Relaxed structures from a DFT study of perovskite SrTiO3 with 3 Ba for Sr in 4 formula units; lowest arrangement found, (001) film clamped to the lattice of SrRuO3

They can include metastable forms, forms that only their symmetry keeps from distorting, and reference structures, such as a clean host or a free molecule. Many lattices were held, and may come from another functional. Learned potentials proposed many of the starting structures, and made any amorphous part.

A crystal, started in the perovskite structure (Ba3SrTi4O12), relaxed in PBEsol while clamped as a (001) film:
{"group": "P4mm", "cell": {"a": 5.516, "c": 8.121}, "sites": [["Ba", "1a", 0, 0, 0.0033], ["Ba", "1a", 0, 0, 0.5043], ["Ba", "1b", 0.5, 0.5, 0.5043], ["O", "2c", 0, 0.5, 0.4862], ["O", "2c", 0, 0.5, 0.9901], ["O", "4d", 0.2509, 0.2509, 0.7461], ["O", "4d", 0.2523, 0.2523, 0.2385], ["Sr", "1b", 0.5, 0.5, 0.01], ["Ti", "2c", 0, 0.5, 0.2587], ["Ti", "2c", 0, 0.5, 0.7649]]}

A crystal, started in the perovskite structure (Ba3SrTi4O12), relaxed in r2SCAN+rVV10 while clamped as a (001) film:
{"group": "P4mm", "cell": {"a": 5.529, "c": 8.155}, "sites": [["Ba", "1a", 0, 0, 0.0032], ["Ba", "1a", 0, 0, 0.5038], ["Ba", "1b", 0.5, 0.5, 0.5038], ["O", "2c", 0, 0.5, 0.4852], ["O", "2c", 0, 0.5, 0.9896], ["O", "4d", 0.2512, 0.2512, 0.7469], ["O", "4d", 0.2524, 0.2524, 0.2386], ["Sr", "1b", 0.5, 0.5, 0.009], ["Ti", "2c", 0, 0.5, 0.2588], ["Ti", "2c", 0, 0.5, 0.7656]]}

A crystal, started in the perovskite structure (Ba3SrTi4O12), relaxed in LDA while clamped as a (001) film:
{"group": "P4mm", "cell": {"a": 5.465, "c": 7.999}, "sites": [["Ba", "1a", 0, 0, 0.0021], ["Ba", "1a", 0, 0, 0.5028], ["Ba", "1b", 0.5, 0.5, 0.5029], ["O", "2c", 0, 0.5, 0.4891], ["O", "2c", 0, 0.5, 0.9921], ["O", "4d", 0.2512, 0.2512, 0.7469], ["O", "4d", 0.2523, 0.2523, 0.2393], ["Sr", "1b", 0.5, 0.5, 0.0073], ["Ti", "2c", 0, 0.5, 0.2566], ["Ti", "2c", 0, 0.5, 0.7622]]}
